Relaxed point defects in ZnTa2O6 (Pbcn)

Each is one defect in a periodic cell, named by the atoms that it adds and removes. Nearby atoms may have rearranged, and its site needn't be the most stable one. Unless it was free, the lattice is the bulk crystal's, which may come from another functional.

N in place of one O atom (NO95Ta32Zn16, charge +1), loosely relaxed in r2SCAN:
144
Lattice="0 -11.4675 0 0 -5.7338 10.0686 -14.1803 0 0" pbc="T T T"
O -1.374 -3.409 0.339
O -10.732 -9.333 0.43
O -5.975 -9.251 0.433
O -1.369 -9.166 0.362
O -10.51 -6.4 0.377
O -5.724 -6.317 0.357
O -10.696 -3.562 0.413
O -5.946 -3.522 0.432
O -10.549 -0.709 0.412
O -5.74 -0.585 0.355
O -1.078 -6.376 0.492
O -1.126 -0.621 0.452
Ta -11.663 -7.747 1.138
Ta -4.837 -10.432 1.221
Zn -7.085 -7.639 1.247
Ta -2.267 -7.562 1.223
Ta -4.811 -4.704 1.223
Zn -0.093 -4.642 1.213
Zn -7.056 -1.935 1.249
Ta -2.277 -1.798 1.219
Ta -9.304 -10.508 1.317
Zn -14.176 -10.426 1.288
Ta -9.328 -4.693 1.279
Ta -11.912 -1.825 1.298
O -3.636 -12.164 2.105
O -13.038 -12.09 2.075
O -8.22 -9.267 2.07
O -3.484 -9.313 2.097
O -3.628 -6.428 2.098
O -3.443 -3.581 2.099
O -12.82 -3.468 2.148
O -8.21 -3.512 2.084
O -8.442 -12.066 2.174
N -12.989 -8.996 2.243
O -13.278 -7.547 2.188
O -8.443 -6.31 2.151
O -5.74 -10.873 2.876
O -10.597 -10.728 2.9
O -1.472 -7.997 2.923
O -10.678 -7.866 2.914
O -5.968 -7.925 2.945
O -5.726 -5.126 2.875
O -1.053 -5.078 2.941
O -10.585 -5.029 2.888
O -1.349 -2.276 2.861
O -10.717 -2.145 2.932
O -1.16 -10.823 2.972
O -5.96 -2.197 2.952
Ta -4.82 -12.489 3.744
Ta -2.298 -9.636 3.742
Ta -4.823 -6.75 3.73
Ta -2.24 -3.9 3.719
Ta -9.366 -12.499 3.841
Zn -0.007 -12.398 3.772
Zn -7.078 -9.531 3.767
Ta -9.344 -6.736 3.817
Zn -0.05 -6.748 3.847
Ta -11.907 -3.891 3.812
Zn -7.068 -3.806 3.766
Ta -11.897 -9.623 3.872
O -13.041 -5.132 4.515
O -8.225 -13.672 4.608
O -3.451 -13.626 4.603
O -13.036 -10.824 4.628
O -3.647 -10.766 4.625
O -8.213 -7.926 4.591
O -3.504 -7.893 4.642
O -3.604 -5.018 4.605
O -12.822 -13.743 4.668
O -8.474 -10.854 4.654
O -12.813 -8.016 4.739
O -8.45 -5.114 4.661
O -10.562 -12.161 5.445
O -5.736 -12.062 5.397
O -1.375 -9.196 5.396
O -5.731 -6.31 5.384
O -10.719 -3.58 5.443
O -1.347 -3.462 5.379
O -1.12 -12.126 5.487
O -10.709 -9.28 5.468
O -5.976 -9.265 5.47
O -10.548 -6.439 5.454
O -1.148 -6.385 5.484
O -5.949 -3.521 5.461
Ta -4.808 -4.705 6.243
Zn -7.057 -13.399 6.284
Ta -11.915 -13.294 6.318
Ta -2.268 -13.312 6.251
Zn -0.007 -10.511 6.303
Ta -9.344 -10.414 6.328
Ta -4.834 -10.443 6.253
Zn -7.072 -7.638 6.282
Ta -2.292 -7.581 6.255
Zn -0.025 -4.808 6.267
Ta -9.343 -4.703 6.322
Ta -11.901 -7.564 6.365
O -8.21 -14.989 7.112
O -3.455 -15.038 7.13
O -12.835 -14.947 7.138
O -3.62 -12.171 7.131
O -13.041 -12.133 7.147
O -3.471 -9.305 7.134
O -8.213 -9.239 7.115
O -13.048 -6.374 7.13
O -3.63 -6.432 7.131
O -8.42 -12.038 7.151
O -12.811 -9.197 7.231
O -8.446 -6.321 7.184
O -1.358 -13.729 7.912
O -10.69 -13.625 7.935
O -5.727 -10.864 7.915
O -1.37 -7.991 7.906
O -5.723 -5.122 7.899
O -5.957 -13.66 7.989
O -1.105 -10.782 8.023
O -10.543 -10.749 7.962
O -10.709 -7.9 7.993
O -5.958 -7.921 7.981
O -1.131 -5.057 7.993
O -10.544 -5.031 7.959
Ta -11.942 -15.391 8.761
Zn -7.076 -15.265 8.801
Ta -2.273 -15.346 8.773
Ta -9.32 -12.465 8.788
Ta -4.817 -12.479 8.772
Zn -0.007 -12.4 8.833
Ta -2.285 -9.605 8.759
Zn -7.066 -9.527 8.806
Ta -9.349 -6.761 8.839
Ta -4.826 -6.736 8.771
Zn -0.022 -6.669 8.821
Ta -11.909 -9.641 8.88
O -13.056 -16.529 9.624
O -12.745 -13.743 9.63
O -8.225 -13.651 9.621
O -8.205 -7.922 9.637
O -8.453 -16.591 9.7
O -3.633 -16.474 9.653
O -3.457 -13.6 9.657
O -8.425 -10.854 9.688
O -3.613 -10.749 9.654
O -12.823 -8.016 9.72
O -3.465 -7.863 9.653
O -13.004 -10.833 9.759

N in place of one O atom (NO95Ta32Zn16, charge +3, atomic moments summing to 1.5 μB), loosely relaxed in r2SCAN:
144
Lattice="0 -11.4675 0 0 -5.7338 10.0686 -14.1803 0 0" pbc="T T T"
O -10.723 -9.29 0.384
O -1.339 -9.207 0.376
O -10.548 -6.428 0.386
O -1.134 -6.384 0.435
O -5.723 -6.343 0.364
O -10.731 -3.581 0.411
O -5.966 -3.525 0.428
O -1.368 -3.453 0.37
O -10.573 -0.715 0.408
O -5.733 -0.596 0.385
O -5.948 -9.265 0.454
O -1.128 -0.599 0.549
Zn -14.086 -10.509 1.142
Ta -4.825 -10.465 1.223
Ta -2.259 -7.57 1.206
Ta -11.947 -7.527 1.173
Ta -4.838 -4.71 1.198
Ta -2.297 -1.84 1.2
Ta -9.357 -10.457 1.257
Zn -7.095 -7.678 1.253
Zn -0.004 -4.773 1.254
Ta -9.356 -4.702 1.271
Zn -7.108 -1.924 1.263
Ta -11.924 -1.846 1.304
O -13.098 -12.154 2.136
O -3.602 -12.177 2.132
O -8.471 -12.058 2.144
O -3.383 -9.394 2.138
O -8.238 -9.279 2.069
O -12.815 -9.171 2.059
O -3.622 -6.483 2.129
O -13.05 -6.389 2.054
O -8.456 -6.347 2.131
O -3.493 -3.595 2.106
O -8.22 -3.539 2.082
O -12.824 -3.46 2.177
O -5.71 -10.864 2.895
O -10.599 -10.746 2.915
O -1.349 -8 2.89
O -10.738 -7.908 2.908
O -10.542 -5.054 2.912
O -5.766 -5.145 2.87
O -1.413 -2.303 2.865
O -10.717 -2.163 2.919
O -5.967 -7.947 2.965
O -1.141 -5.076 2.95
O -5.966 -2.194 2.951
O -0.575 -10.489 3.42
Ta -4.824 -12.496 3.746
Ta -11.749 -9.378 3.659
Ta -4.897 -6.693 3.721
Ta -2.312 -3.932 3.74
Zn -0.002 -12.83 3.773
Ta -9.361 -12.497 3.803
Zn -7.093 -9.564 3.775
Ta -9.299 -6.705 3.823
Zn -0.003 -6.637 3.772
Ta -11.874 -3.933 3.809
Zn -7.095 -3.767 3.776
Ta -2.446 -9.358 3.891
N -13.701 -10.481 4.13
O -8.222 -13.664 4.599
O -3.471 -13.632 4.629
O -3.584 -10.742 4.631
O -12.843 -8.002 4.649
O -8.225 -7.953 4.583
O -3.457 -7.902 4.638
O -13.047 -5.077 4.596
O -3.65 -5.051 4.634
O -12.776 -13.771 4.684
O -8.477 -10.864 4.653
O -8.424 -5.153 4.672
O -10.587 -12.176 5.414
O -1.084 -12.17 5.422
O -5.715 -12.057 5.405
O -10.812 -9.4 5.411
O -10.567 -6.487 5.417
O -5.738 -6.341 5.414
O -10.693 -3.597 5.439
O -1.365 -3.467 5.375
O -5.948 -9.278 5.48
O -1.381 -9.152 5.494
O -1.14 -6.383 5.49
O -5.968 -3.536 5.468
Ta -2.268 -13.32 6.248
Zn -7.081 -13.392 6.287
Ta -11.889 -13.31 6.347
Ta -9.363 -10.466 6.324
Ta -4.828 -10.455 6.29
Zn -7.093 -7.677 6.294
Ta -11.931 -7.576 6.339
Zn 0 -4.771 6.295
Ta -9.345 -4.717 6.342
Ta -4.834 -4.701 6.277
Zn -0.096 -10.519 6.366
Ta -2.238 -7.518 6.381
O -13.057 -12.07 7.003
O -8.219 -14.998 7.115
O -3.456 -15.046 7.137
O -3.613 -12.181 7.142
O -8.24 -9.266 7.094
O -13.058 -6.39 7.105
O -12.816 -14.92 7.176
O -8.46 -12.064 7.163
O -3.464 -9.286 7.166
O -12.851 -9.208 7.171
O -3.645 -6.423 7.162
O -8.465 -6.347 7.183
O -1.355 -13.75 7.902
O -5.728 -10.883 7.931
O -10.738 -7.901 7.947
O -5.744 -5.138 7.929
O -10.554 -5.036 7.944
O -5.958 -13.683 7.981
O -10.714 -13.622 7.964
O -10.568 -10.76 7.953
O -1.165 -10.821 8.01
O -1.337 -7.982 7.986
O -5.979 -7.94 7.996
O -1.129 -5.094 8.007
Ta -11.883 -15.368 8.809
Ta -2.264 -15.366 8.781
Zn -7.088 -15.277 8.816
Ta -9.334 -12.487 8.837
Ta -4.821 -12.514 8.776
Zn -0.025 -12.405 8.777
Ta -11.924 -9.632 8.838
Ta -2.298 -9.634 8.805
Zn -7.102 -9.542 8.8
Ta -9.368 -6.782 8.841
Ta -4.855 -6.753 8.782
Zn -14.159 -6.681 8.836
O -13.009 -16.574 9.585
O -12.852 -13.724 9.636
O -8.209 -13.675 9.62
O -13.058 -10.826 9.611
O -8.231 -7.951 9.635
O -8.457 -16.617 9.684
O -3.621 -16.495 9.663
O -3.453 -13.637 9.668
O -8.444 -10.873 9.689
O -3.629 -10.769 9.669
O -12.831 -8.017 9.72
O -3.473 -7.887 9.653

N in place of one O atom (NO95Ta32Zn16, atomic moments summing to 0.7 μB), loosely relaxed in r2SCAN:
144
Lattice="0 -11.4675 0 0 -5.7338 10.0686 -14.1803 0 0" pbc="T T T"
O -10.75 -9.312 0.448
O -5.966 -9.265 0.435
O -1.376 -9.197 0.35
O -10.521 -6.429 0.399
O -1.13 -6.399 0.433
O -5.729 -6.327 0.358
O -10.71 -3.576 0.411
O -5.959 -3.527 0.435
O -1.359 -3.455 0.36
O -10.56 -0.707 0.419
O -5.734 -0.595 0.357
O -1.124 -0.649 0.443
Ta -4.825 -10.445 1.218
Ta -2.27 -7.583 1.213
Ta -4.821 -4.71 1.217
Ta -2.265 -1.834 1.219
Zn -14.164 -10.511 1.273
Ta -9.355 -10.447 1.291
Zn -7.091 -7.654 1.256
Ta -11.9 -7.567 1.286
Zn -0.006 -4.792 1.258
Ta -9.35 -4.716 1.286
Ta -11.909 -1.859 1.292
Zn -7.092 -1.925 1.256
O -13.06 -12.169 2.085
O -3.632 -12.18 2.096
O -8.221 -9.268 2.082
O -3.467 -9.315 2.098
N -12.866 -9.225 2.121
O -13.08 -6.448 2.095
O -3.623 -6.448 2.098
O -3.467 -3.578 2.097
O -8.216 -3.53 2.077
O -8.463 -12.055 2.16
O -8.441 -6.323 2.159
O -12.812 -3.482 2.154
O -5.732 -10.871 2.875
O -10.583 -10.75 2.924
O -1.355 -8.02 2.87
O -10.704 -7.879 2.934
O -5.963 -7.934 2.948
O -5.727 -5.137 2.874
O -1.128 -5.065 2.947
O -10.554 -5.023 2.926
O -1.365 -2.273 2.874
O -10.712 -2.158 2.935
O -1.153 -10.833 2.97
O -5.969 -2.197 2.951
Ta -4.826 -12.488 3.736
Ta -2.274 -9.629 3.736
Ta -4.822 -6.755 3.733
Ta -2.271 -3.887 3.732
Ta -9.36 -12.495 3.82
Zn -0.001 -12.415 3.78
Zn -7.091 -9.539 3.773
Ta -9.357 -6.752 3.812
Zn -0.013 -6.68 3.784
Ta -11.908 -3.894 3.815
Zn -7.09 -3.814 3.769
Ta -11.884 -9.652 3.869
O -8.217 -13.669 4.598
O -3.468 -13.623 4.612
O -13.046 -10.824 4.63
O -3.633 -10.758 4.617
O -8.214 -7.93 4.598
O -3.468 -7.888 4.615
O -13.05 -5.075 4.594
O -3.627 -5.023 4.613
O -12.818 -13.743 4.672
O -8.462 -10.864 4.664
O -12.82 -8.023 4.663
O -8.451 -5.129 4.675
O -10.556 -12.171 5.447
O -5.733 -12.063 5.393
O -1.364 -9.199 5.393
O -5.731 -6.33 5.389
O -10.713 -3.574 5.449
O -1.364 -3.466 5.39
O -1.129 -12.136 5.478
O -10.694 -9.291 5.482
O -5.964 -9.266 5.468
O -10.558 -6.439 5.451
O -1.132 -6.402 5.465
O -5.964 -3.532 5.465
Ta -4.825 -4.713 6.248
Zn -7.085 -13.391 6.292
Ta -11.912 -13.31 6.326
Ta -2.274 -13.316 6.251
Zn -0.009 -10.525 6.299
Ta -9.34 -10.444 6.34
Ta -4.824 -10.444 6.253
Zn -7.089 -7.65 6.291
Ta -11.911 -7.577 6.325
Ta -2.273 -7.581 6.252
Zn -0.004 -4.793 6.285
Ta -9.357 -4.706 6.332
O -8.213 -14.996 7.113
O -3.471 -15.046 7.128
O -3.627 -12.178 7.131
O -13.05 -12.136 7.12
O -8.207 -9.257 7.119
O -3.465 -9.311 7.133
O -13.059 -6.404 7.105
O -3.628 -6.446 7.13
O -12.821 -14.931 7.181
O -8.439 -12.055 7.186
O -12.817 -9.197 7.191
O -8.456 -6.324 7.192
O -1.366 -13.74 7.908
O -5.728 -10.868 7.911
O -1.362 -8.002 7.909
O -5.731 -5.137 7.907
O -5.963 -13.667 7.987
O -10.699 -13.621 7.952
O -10.549 -10.752 7.965
O -1.125 -10.797 7.993
O -10.721 -7.881 7.969
O -5.962 -7.932 7.986
O -1.133 -5.069 7.978
O -10.553 -5.01 7.973
Ta -2.273 -15.358 8.765
Ta -11.924 -15.346 8.841
Zn -7.086 -15.274 8.806
Ta -9.353 -12.49 8.845
Ta -4.824 -12.485 8.77
Zn -0.002 -12.411 8.807
Ta -11.913 -9.625 8.847
Ta -2.269 -9.616 8.774
Zn -7.086 -9.538 8.812
Ta -4.823 -6.752 8.771
Ta -9.368 -6.749 8.845
Zn -0.003 -6.673 8.807
O -13.055 -16.542 9.606
O -3.631 -16.49 9.647
O -8.219 -13.674 9.634
O -3.47 -13.62 9.648
O -13.048 -10.802 9.645
O -3.624 -10.753 9.649
O -8.22 -7.919 9.633
O -3.462 -7.882 9.649
O -8.458 -16.592 9.707
O -12.793 -13.709 9.671
O -8.433 -10.864 9.7
O -12.821 -8.009 9.704

N in place of one O atom (NO95Ta32Zn16, charge +2, atomic moments summing to 0.8 μB), loosely relaxed in r2SCAN:
144
Lattice="0 -11.4675 0 0 -5.7338 10.0686 -14.1803 0 0" pbc="T T T"
O -10.707 -9.297 0.388
O -1.342 -9.203 0.378
O -10.541 -6.43 0.389
O -1.133 -6.384 0.413
O -5.725 -6.34 0.355
O -10.725 -3.579 0.42
O -5.962 -3.532 0.431
O -1.36 -3.454 0.355
O -10.57 -0.714 0.415
O -5.727 -0.593 0.387
O -5.945 -9.265 0.453
O -1.126 -0.601 0.556
Zn -14.108 -10.504 1.228
Ta -4.814 -10.457 1.227
Ta -2.253 -7.567 1.203
Ta -11.936 -7.532 1.211
Zn -0.004 -4.774 1.247
Ta -4.826 -4.718 1.199
Ta -2.288 -1.852 1.202
Ta -9.359 -10.455 1.27
Zn -7.091 -7.674 1.255
Ta -9.353 -4.71 1.276
Zn -7.1 -1.929 1.262
Ta -11.922 -1.846 1.309
O -13.094 -12.167 2.15
O -3.595 -12.179 2.131
O -8.465 -12.063 2.149
O -3.373 -9.391 2.13
O -8.233 -9.278 2.077
O -12.803 -9.159 2.053
O -3.626 -6.474 2.108
O -13.054 -6.376 2.054
O -8.459 -6.351 2.139
O -3.482 -3.593 2.101
O -8.215 -3.547 2.084
O -12.821 -3.462 2.174
O -5.707 -10.865 2.893
O -10.6 -10.757 2.916
O -1.358 -7.962 2.888
O -10.759 -7.91 2.919
O -5.742 -5.155 2.869
O -10.548 -5.053 2.915
O -1.138 -5.07 2.942
O -1.399 -2.3 2.869
O -10.714 -2.168 2.925
O -5.96 -7.951 2.958
O -5.964 -2.198 2.951
O -0.551 -10.426 3.427
Ta -4.82 -12.5 3.741
Ta -11.825 -9.468 3.694
Ta -4.863 -6.726 3.725
Ta -2.303 -3.926 3.741
Zn -0.001 -12.755 3.787
Ta -9.359 -12.501 3.806
Zn -7.091 -9.563 3.776
Ta -9.333 -6.743 3.813
Zn -0.001 -6.635 3.772
Ta -11.881 -3.928 3.809
Zn -7.092 -3.799 3.771
Ta -2.357 -9.43 3.864
N -13.643 -10.437 4.223
O -8.219 -13.671 4.596
O -3.481 -13.648 4.624
O -3.577 -10.741 4.625
O -8.23 -7.958 4.587
O -3.433 -7.917 4.613
O -13.047 -5.077 4.599
O -3.641 -5.057 4.631
O -12.786 -13.77 4.684
O -8.476 -10.869 4.657
O -12.838 -7.988 4.656
O -8.441 -5.165 4.667
O -10.59 -12.178 5.416
O -1.117 -12.211 5.402
O -5.714 -12.06 5.399
O -10.809 -9.394 5.424
O -10.563 -6.483 5.431
O -5.731 -6.35 5.404
O -10.698 -3.599 5.442
O -1.37 -3.484 5.382
O -5.948 -9.274 5.474
O -1.402 -9.138 5.502
O -1.136 -6.372 5.491
O -5.971 -3.547 5.464
Zn -7.083 -13.397 6.285
Ta -11.887 -13.329 6.349
Ta -2.278 -13.335 6.252
Ta -9.368 -10.46 6.324
Ta -4.819 -10.451 6.278
Zn -0.024 -10.535 6.263
Zn -7.094 -7.676 6.291
Ta -11.932 -7.579 6.341
Ta -2.25 -7.519 6.347
Zn -14.177 -4.777 6.303
Ta -9.347 -4.727 6.337
Ta -4.834 -4.712 6.273
O -13.051 -12.1 7.023
O -3.46 -15.056 7.139
O -8.217 -15.007 7.11
O -3.616 -12.179 7.136
O -8.237 -9.269 7.096
O -13.056 -6.392 7.12
O -12.813 -14.933 7.189
O -8.462 -12.065 7.164
O -3.475 -9.29 7.165
O -12.836 -9.198 7.187
O -3.653 -6.426 7.156
O -8.459 -6.348 7.189
O -1.356 -13.749 7.906
O -5.728 -10.88 7.919
O -5.744 -5.138 7.926
O -5.957 -13.68 7.977
O -10.705 -13.628 7.962
O -10.564 -10.76 7.959
O -1.138 -10.803 7.956
O -1.357 -7.97 7.975
O -10.727 -7.896 7.958
O -5.98 -7.938 7.998
O -1.127 -5.088 8.014
O -10.553 -5.035 7.954
Ta -11.893 -15.371 8.836
Ta -2.263 -15.361 8.787
Zn -7.087 -15.278 8.814
Ta -9.337 -12.49 8.839
Ta -4.819 -12.506 8.77
Zn -0.011 -12.396 8.765
Ta -11.918 -9.626 8.843
Ta -2.274 -9.639 8.774
Zn -7.096 -9.543 8.802
Ta -9.365 -6.775 8.847
Ta -4.848 -6.757 8.785
Zn -14.167 -6.669 8.847
O -13.023 -16.563 9.626
O -12.828 -13.722 9.649
O -8.203 -13.674 9.619
O -13.055 -10.819 9.612
O -8.228 -7.949 9.639
O -8.452 -16.616 9.697
O -3.621 -16.494 9.661
O -3.458 -13.634 9.661
O -8.441 -10.873 9.692
O -3.62 -10.766 9.655
O -12.83 -8.011 9.724
O -3.472 -7.884 9.656

N in place of one O atom (NO191Ta64Zn32, charge -1), loosely relaxed in r2SCAN:
288
Lattice="0 -11.4675 -10.0686 0 11.4675 -10.0686 14.1803 0 -10.0686" pbc="T T T"
O 13.046 0.668 -27.252
Ta 11.911 1.848 -26.468
O 10.714 -2.155 -25.587
O 10.552 0.714 -25.588
O 12.819 -3.464 -24.811
O 8.451 -0.596 -24.811
O 12.812 2.272 -24.81
O 13.048 -0.664 -24.733
O 13.044 5.074 -24.734
Ta 11.915 -1.846 -23.951
Ta 11.911 3.891 -23.953
Ta 9.356 1.023 -23.95
O 10.716 -3.58 -23.069
O 10.557 -0.711 -23.073
O 10.714 2.155 -23.07
O 10.551 5.021 -23.069
O 5.728 -0.6 -23.024
O 12.819 -2.272 -22.293
O 8.452 0.594 -22.293
O 12.817 3.467 -22.295
O 13.051 -5.07 -22.218
O 8.224 -2.202 -22.219
O 13.056 0.668 -22.223
O 8.216 3.526 -22.214
O 13.05 6.399 -22.215
Ta 11.914 -3.89 -21.432
Zn 7.087 -3.817 -21.395
Ta 9.361 -1.022 -21.436
Ta 11.917 1.846 -21.438
Zn 7.069 1.907 -21.382
Ta 9.353 4.707 -21.433
Ta 11.912 7.58 -21.433
Ta 4.844 -1.01 -21.34
O 10.713 -7.889 -20.554
O 10.556 -5.022 -20.551
O 5.97 -2.22 -20.579
O 10.72 -2.155 -20.554
O 10.562 0.712 -20.556
O 5.967 3.536 -20.574
O 10.717 3.579 -20.553
O 10.556 6.445 -20.553
O 5.722 0.576 -20.508
O 12.817 -9.195 -19.774
O 8.453 -6.329 -19.776
O 12.822 -3.466 -19.776
O 8.463 -0.597 -19.778
O 12.821 2.271 -19.778
O 8.451 5.135 -19.774
O 12.817 8.006 -19.775
O 13.048 -6.398 -19.701
O 8.224 -3.531 -19.702
O 3.617 -0.73 -19.74
O 13.055 -0.666 -19.701
O 3.472 2.169 -19.74
O 8.225 2.201 -19.702
O 13.054 5.069 -19.701
O 13.045 10.807 -19.703
Ta 11.911 -7.578 -18.917
Ta 9.356 -4.711 -18.911
Zn 7.095 -1.923 -18.884
Ta 11.917 -1.847 -18.917
Zn 0.014 0.951 -18.87
Ta 9.361 1.021 -18.92
Zn 7.083 3.806 -18.873
Ta 11.915 3.889 -18.919
Ta 9.357 6.754 -18.919
Ta 11.914 9.625 -18.916
Ta 4.824 -4.716 -18.838
Ta 2.277 -1.841 -18.831
Ta 4.791 1.028 -18.78
O 5.97 -3.542 -18.06
O 1.098 -0.687 -18.068
O 10.711 -9.312 -18.037
O 10.551 -6.444 -18.037
O 5.731 -6.336 -17.977
O 10.72 -3.58 -18.036
O 1.361 -3.473 -17.98
O 10.564 -0.712 -18.037
O 5.776 -0.615 -18.005
O 5.975 2.215 -18.048
O 10.722 2.154 -18.038
O 1.357 2.282 -17.983
O 10.559 5.023 -18.037
O 5.729 5.142 -17.973
O 10.713 7.888 -18.037
O 10.553 10.756 -18.037
O 12.812 -8.002 -17.258
O 8.448 -5.131 -17.255
O 12.823 -2.273 -17.258
O 8.462 0.596 -17.26
O 12.822 3.465 -17.26
O 8.455 6.33 -17.259
O 12.816 9.201 -17.257
O 8.217 -7.934 -17.183
O 13.051 -5.071 -17.18
O 3.627 -5.036 -17.2
O 3.47 -2.2 -17.207
O 8.234 -2.207 -17.186
N 3.639 0.663 -17.197
O 13.056 0.665 -17.183
O 8.227 3.531 -17.181
O 3.458 3.594 -17.197
O 13.051 6.4 -17.184
O 8.219 9.265 -17.183
Zn 7.088 -9.548 -16.36
Ta 9.352 -6.75 -16.399
Ta 11.915 -3.89 -16.397
Ta 4.798 -0.983 -16.376
Ta 9.362 -1.022 -16.401
Zn 0.016 -0.934 -16.351
Ta 11.918 1.847 -16.4
Zn 7.082 1.918 -16.36
Ta 9.361 4.712 -16.4
Ta 11.915 7.583 -16.402
Zn 7.087 7.651 -16.361
Ta 9.357 10.446 -16.399
Ta 4.823 -6.756 -16.32
Ta 2.27 -3.893 -16.325
Zn 7.067 -3.783 -16.348
Ta 2.319 1.79 -16.344
Ta 4.817 4.711 -16.318
O 5.965 -7.936 -15.537
O 10.709 -7.885 -15.519
O 1.125 -5.072 -15.539
O 5.728 -5.139 -15.459
O 10.554 -5.02 -15.517
O 1.367 -2.277 -15.462
O 5.96 -2.166 -15.544
O 10.722 -2.154 -15.519
O 1.13 0.65 -15.532
O 10.564 0.714 -15.518
O 1.352 3.487 -15.455
O 5.965 3.537 -15.534
O 10.72 3.579 -15.52
O 5.731 6.333 -15.46
O 10.557 6.448 -15.519
O 5.965 9.264 -15.541
O 5.761 0.595 -15.435
O 8.218 -9.265 -14.665
O 3.625 -6.449 -14.684
O 8.449 -6.329 -14.739
O 3.461 -3.589 -14.678
O 8.219 -3.53 -14.663
O 12.821 -3.464 -14.739
O 3.642 -0.723 -14.653
O 13.054 -0.665 -14.664
O 8.463 -0.596 -14.742
O 3.465 2.159 -14.669
O 8.225 2.205 -14.667
O 12.823 2.272 -14.741
O 3.631 5.028 -14.679
O 8.455 5.137 -14.742
O 13.051 5.069 -14.665
O 3.467 7.891 -14.682
O 8.221 7.936 -14.667
Ta 9.355 -4.71 -13.881
Zn 7.069 -1.912 -13.86
Ta 11.916 -1.846 -13.881
Zn 0.015 0.949 -13.853
Ta 9.36 1.022 -13.886
Ta 11.915 3.888 -13.881
Ta 9.358 6.756 -13.884
Ta 4.824 -10.449 -13.802
Zn 7.085 -7.654 -13.839
Ta 2.265 -7.582 -13.802
Zn 0.006 -4.785 -13.843
Ta 4.821 -4.714 -13.802
Ta 2.28 -1.84 -13.81
Ta 4.826 1.016 -13.81
Zn 7.087 3.811 -13.842
Ta 2.255 3.882 -13.827
Zn 0.006 6.676 -13.839
Ta 4.823 6.752 -13.803
Zn 7.087 9.547 -13.843
O 5.963 -9.266 -13.023
O 1.127 -6.398 -13.022
O 10.715 -3.578 -13.001
O 5.96 -3.534 -13.019
O 1.131 -0.671 -13.018
O 10.56 -0.712 -13
O 5.964 2.199 -13.017
O 10.719 2.155 -13.002
O 10.557 5.022 -13.002
O 1.126 5.067 -13.021
O 5.969 7.931 -13.026
O 1.363 -9.194 -12.944
O 5.725 -6.331 -12.939
O 1.362 -3.465 -12.942
O 5.736 -0.594 -12.926
O 1.358 2.271 -12.939
O 5.733 5.137 -12.942
O 1.361 8.005 -12.943
O 3.617 -10.756 -12.182
O 3.466 -7.887 -12.172
O 8.451 -5.139 -12.223
O 3.624 -5.025 -12.164
O 12.82 -2.271 -12.222
O 3.464 -2.161 -12.159
O 8.215 -2.199 -12.156
O 8.456 0.598 -12.226
O 3.628 0.707 -12.154
O 12.819 3.463 -12.223
O 3.464 3.573 -12.158
O 8.453 6.331 -12.225
O 3.628 6.444 -12.164
O 3.465 9.314 -12.169
O 13.052 0.665 -12.147
O 8.221 3.533 -12.148
Ta 9.355 -1.025 -11.37
Ta 11.914 1.844 -11.363
Ta 9.357 4.714 -11.365
Ta 2.278 -9.623 -11.281
Ta 4.817 -6.758 -11.278
Zn 0.004 -6.681 -11.325
Ta 2.267 -3.887 -11.288
Zn 7.087 -3.813 -11.328
Ta 4.82 -1.024 -11.285
Zn 0.006 -0.944 -11.329
Ta 2.273 1.845 -11.291
Zn 7.086 1.918 -11.328
Ta 4.818 4.703 -11.291
Zn 0.008 4.788 -11.328
Ta 2.272 7.584 -11.286
O 1.128 -10.8 -10.503
O 1.123 -5.065 -10.506
O 5.963 -2.204 -10.501
O 10.713 -2.156 -10.485
O 1.13 0.668 -10.503
O 10.555 0.712 -10.485
O 5.963 3.529 -10.503
O 1.13 6.401 -10.505
O 1.359 -8 -10.433
O 5.728 -5.136 -10.426
O 1.36 -2.269 -10.425
O 5.732 0.594 -10.42
O 1.361 3.463 -10.422
O 5.729 6.323 -10.424
O 1.363 9.193 -10.419
O 8.451 -0.598 -9.71
O 3.624 -6.445 -9.646
O 3.463 -3.577 -9.646
O 8.22 -3.532 -9.633
O 3.625 -0.71 -9.643
O 3.466 2.157 -9.644
O 8.218 2.201 -9.632
O 3.626 5.019 -9.648
O 3.466 7.882 -9.649
Ta 9.357 1.021 -8.85
Ta 2.255 -7.589 -8.762
Zn 0.004 -4.788 -8.807
Ta 4.819 -4.715 -8.769
Zn 7.087 -1.921 -8.809
Ta 2.268 -1.846 -8.77
Zn 0.005 0.947 -8.81
Ta 4.823 1.023 -8.769
Zn 7.087 3.814 -8.811
Ta 2.269 3.887 -8.769
Zn 0.005 6.682 -8.81
O 1.123 -6.39 -7.993
O 5.963 -3.533 -7.988
O 1.128 -0.665 -7.985
O 5.964 2.202 -7.986
O 1.127 5.066 -7.987
O 1.36 -3.46 -7.906
O 5.73 -0.596 -7.909
O 1.362 2.269 -7.908
O 8.451 0.595 -7.192
O 3.625 -5.016 -7.128
O 3.466 -2.155 -7.133
O 3.625 0.709 -7.132
O 3.467 3.574 -7.13
Zn 0.01 -6.687 -6.289
Ta 4.824 -1.022 -6.252
Zn 0.006 -0.948 -6.289
Ta 2.269 1.844 -6.251
Zn 0.004 4.789 -6.291
Ta 2.267 -3.884 -6.248
O 1.125 -5.061 -5.469
O 1.128 0.666 -5.468
O 1.367 -2.267 -5.387
O 5.729 0.596 -5.396
O 1.36 3.462 -5.394
O 3.624 -0.71 -4.622
O 3.466 2.155 -4.619
Zn 0.006 0.947 -3.771
Ta 2.276 -1.843 -3.723
O 1.126 -0.664 -2.95
Zn 0.008 -0.946 -1.252
